Relaxed crystal structures

Eu2Hf2O5S2 (I4/mmm), relaxed in r2SCAN:
{"group": "I4/mmm", "cell": {"a": 3.959, "c": 23.879}, "sites": [["Eu", "4e", 0, 0, 0.3303], ["Hf", "4e", 0, 0, 0.0812], ["O", "2a", 0, 0, 0], ["O", "8g", 0, 0.5, 0.1046], ["S", "4e", 0, 0, 0.207]]}

Eu2Hf2O7 (P-4m2), relaxed in r2SCAN:
{"group": "P-4m2", "cell": {"a": 3.742, "c": 10.738}, "sites": [["Hf", "2g", 0, 0.5, 0.1406], ["Eu", "2g", 0, 0.5, 0.6176], ["O", "1a", 0, 0, 0], ["O", "2e", 0, 0, 0.2374], ["O", "2f", 0.5, 0.5, 0.1967], ["O", "1c", 0.5, 0.5, 0.5], ["O", "1d", 0, 0, 0.5]]}

EuHfSbO6 (P312), relaxed in r2SCAN:
{"group": "P312", "cell": {"a": 5.376, "c": 4.901}, "sites": [["Eu", "1a", 0, 0, 0], ["Hf", "1d", "1/3", "2/3", 0.5], ["Sb", "1f", "2/3", "1/3", 0.5], ["O", "6l", 0.368, 0.0131, 0.2772]]}

Eu2HfO5 (Cc), relaxed in r2SCAN:
{"group": "Cc", "cell": {"a": 6.439, "b": 11.289, "c": 6.568, "beta": 108.37}, "sites": [["Hf", "4a", 0.975, 0.8998, 0.975], ["Eu", "4a", 0.9838, 0.2629, 0.0108], ["Eu", "4a", 0.0065, 0.5793, 0.0117], ["O", "4a", 0.93, 0.0568, 0.1518], ["O", "4a", 0.3053, 0.9295, 0.1218], ["O", "4a", 0.8853, 0.7659, 0.1406], ["O", "4a", 0.6325, 0.9196, 0.8749], ["O", "4a", 0.1049, 0.7459, 0.8758]]}

Eu2HfO5 (Imm2), relaxed in r2SCAN:
{"group": "Imm2", "cell": {"a": 3.796, "b": 10.938, "c": 5.461}, "sites": [["Hf", "2a", 0, 0, 0.96], ["Eu", "4d", 0, 0.3229, 0.013], ["O", "2b", 0.5, 0, 0.8177], ["O", "4d", 0, 0.1302, 0.2357], ["O", "4d", 0, 0.1658, 0.7459]]}

RbEuHf2O6 (P-31m), relaxed in r2SCAN:
{"group": "P-31m", "cell": {"a": 5.726, "c": 6.934}, "sites": [["Eu", "1a", 0, 0, 0], ["Rb", "1b", 0, 0, 0.5], ["Hf", "2c", "1/3", "2/3", 0], ["O", "6k", 0.3575, 0, 0.1484]]}

Eu2HfO4Cl2 (I4/mmm), relaxed in r2SCAN:
{"group": "I4/mmm", "cell": {"a": 3.716, "c": 20.787}, "sites": [["Eu", "4e", 0, 0, 0.3785], ["Hf", "2a", 0, 0, 0], ["O", "8g", 0, 0.5, 0.0596], ["Cl", "4e", 0, 0, 0.191]]}

Eu2MgHfO6 (R3), relaxed in r2SCAN:
{"group": "R3", "cell": {"a": 5.625, "c": 14.128}, "sites": [["Hf", "3a", 0, 0, 0], ["Mg", "3a", 0, 0, 0.501], ["Eu", "3a", 0, 0, 0.2749], ["Eu", "3a", 0, 0, 0.7755], ["O", "9b", 0.0743, 0.3479, 0.0702], ["O", "9b", 0.6452, 0.9254, 0.5702]]}

BaEu2HfO6 (C2/m), relaxed in r2SCAN:
{"group": "C2/m", "cell": {"a": 5.841, "b": 10.359, "c": 6.639, "beta": 107.83}, "sites": [["Hf", "2b", 0, 0.5, 0], ["Eu", "4g", 0, 0.17, 0], ["Ba", "2c", 0, 0, 0.5], ["O", "4i", 0.2394, 0, 0.1691], ["O", "8j", 0.2177, 0.3529, 0.1743]]}

EuHfO2(PO4) (Fmm2), relaxed in r2SCAN:
{"group": "Fmm2", "cell": {"a": 5.301, "b": 5.763, "c": 14.112}, "sites": [["Hf", "4a", 0, 0, 0.063], ["Eu", "4a", 0, 0, 0.4019], ["P", "4a", 0, 0, 0.7329], ["O", "8b", 0.25, 0.25, -0.0016], ["O", "8d", 0.2675, 0, 0.1674], ["O", "8c", 0, 0.2931, 0.2995]]}
